Relaxed structures: P-3m1 PtSe2(0001) on Fm-3m Cu(111)

4 cells of PtSe2(0001) on 9 of Cu(111), with [2-1-10] along [10-1]; the film is strained by +1.5% and +1.5% in the plane and −2.2% along its normal. The learned potential PET-MAD placed the film on the substrate, for up to three pairs of terminations. DFT then relaxed up to 6 Å on each side of the interface, with the rest of the substrate held and the rest of the film rigid, and the same atoms of each slab alone.

The interface (54 Cu, 12 Pt and 24 Se atoms), relaxed in r2SCAN+rVV10:
90
Lattice="7.5718 0 0 -3.7859 6.5574 0 0 0 38.4" pbc="T T F"
Cu 1.262 0.724 6.59
Cu 3.786 0.724 6.59
Cu 6.31 0.724 6.59
Cu 0.001 2.909 6.59
Cu 2.524 2.909 6.59
Cu 5.048 2.909 6.59
Cu -1.261 5.095 6.59
Cu 1.262 5.095 6.59
Cu 3.786 5.095 6.59
Cu 0 1.452 8.618
Cu 2.524 1.452 8.618
Cu 5.048 1.452 8.618
Cu -1.262 3.638 8.618
Cu 1.262 3.638 8.618
Cu 3.786 3.638 8.618
Cu -2.524 5.824 8.618
Cu 0 5.824 8.618
Cu 2.524 5.824 8.618
Cu 0.005 0.002 10.65
Cu 2.529 0.002 10.65
Cu 5.053 0.002 10.65
Cu -1.257 2.188 10.65
Cu 1.267 2.188 10.65
Cu 3.791 2.188 10.65
Cu -2.519 4.374 10.65
Cu 0.005 4.374 10.65
Cu 2.529 4.374 10.65
Cu 1.274 0.732 12.695
Cu 3.795 0.733 12.703
Cu 6.315 0.731 12.695
Cu 0.009 2.917 12.703
Cu 2.535 2.914 12.705
Cu 5.054 2.914 12.703
Cu -1.252 5.1 12.702
Cu 1.27 5.1 12.703
Cu 3.794 5.097 12.695
Cu 0.004 1.459 14.733
Cu -2.52 5.833 14.732
Cu 2.53 5.834 14.733
Cu 2.527 1.458 14.765
Cu 5.056 1.46 14.765
Cu -1.261 3.645 14.756
Cu 1.273 3.644 14.757
Cu 3.793 3.651 14.765
Cu 0.005 5.837 14.756
Cu 0.005 0.005 16.755
Cu 2.519 0.002 16.795
Cu 5.061 0.002 16.793
Cu -1.251 2.185 16.793
Cu 1.26 2.184 16.791
Cu 3.789 2.192 16.794
Cu -2.521 4.386 16.795
Cu 0.006 4.376 16.76
Cu 2.532 4.386 16.792
Se -0.011 2.189 18.997
Se -1.913 5.487 19
Se 1.894 5.489 18.998
Se 3.779 2.201 19.135
Pt -0.01 0.017 20.348
Pt 3.778 0.01 20.382
Pt -1.896 3.297 20.382
Pt 1.88 3.297 20.378
Se 1.867 1.102 21.628
Se 5.684 1.101 21.63
Se -0.008 4.387 21.628
Se 3.775 4.406 21.628
Se -0.013 2.204 24.129
Se 3.773 2.204 24.129
Se -1.906 5.483 24.129
Se 1.88 5.483 24.129
Pt 3.773 0.019 25.401
Pt 7.559 0.019 25.401
Pt 1.88 3.297 25.401
Pt 5.666 3.297 25.401
Se 1.881 1.111 26.672
Se 5.667 1.111 26.672
Se -0.012 4.39 26.672
Se 3.774 4.39 26.672
Se -0.01 2.203 29.342
Se 3.776 2.203 29.342
Se -1.903 5.481 29.342
Se 1.883 5.481 29.342
Pt -0.009 0.017 30.598
Pt 3.777 0.017 30.598
Pt -1.902 3.295 30.598
Pt 1.884 3.295 30.598
Se 1.884 1.109 31.874
Se 5.669 1.109 31.874
Se -0.009 4.388 31.874
Se 3.776 4.388 31.874

The strained slab of P-3m1 PtSe2(0001) alone (12 Pt and 24 Se atoms), relaxed in r2SCAN+rVV10:
36
Lattice="7.5718 0 0 -3.7859 6.5574 0 0 0 26.88" pbc="T T F"
Se -0.01 2.202 6.967
Se 3.776 2.203 6.966
Se -1.903 5.482 6.967
Se 1.884 5.482 6.967
Pt -0.01 0.018 8.243
Pt 3.776 0.017 8.241
Pt -1.904 3.296 8.241
Pt 1.883 3.296 8.241
Se 1.883 1.11 9.499
Se 5.669 1.109 9.5
Se -0.011 4.388 9.499
Se 3.775 4.388 9.5
Se -0.009 2.212 12.17
Se 3.777 2.212 12.17
Se -1.902 5.491 12.17
Se 1.884 5.491 12.17
Pt -0.009 0.027 13.441
Pt 3.777 0.027 13.441
Pt -1.902 3.305 13.441
Pt 1.884 3.305 13.441
Se 1.884 1.119 14.713
Se 5.67 1.119 14.713
Se -0.009 4.398 14.713
Se 3.777 4.398 14.713
Se -0.007 2.211 17.382
Se 3.779 2.211 17.382
Se -1.9 5.49 17.382
Se 1.886 5.49 17.382
Pt -0.005 0.025 18.638
Pt 3.781 0.025 18.638
Pt -1.898 3.303 18.638
Pt 1.888 3.303 18.638
Se 1.887 1.118 19.914
Se 5.673 1.118 19.914
Se -0.006 4.396 19.914
Se 3.78 4.396 19.914
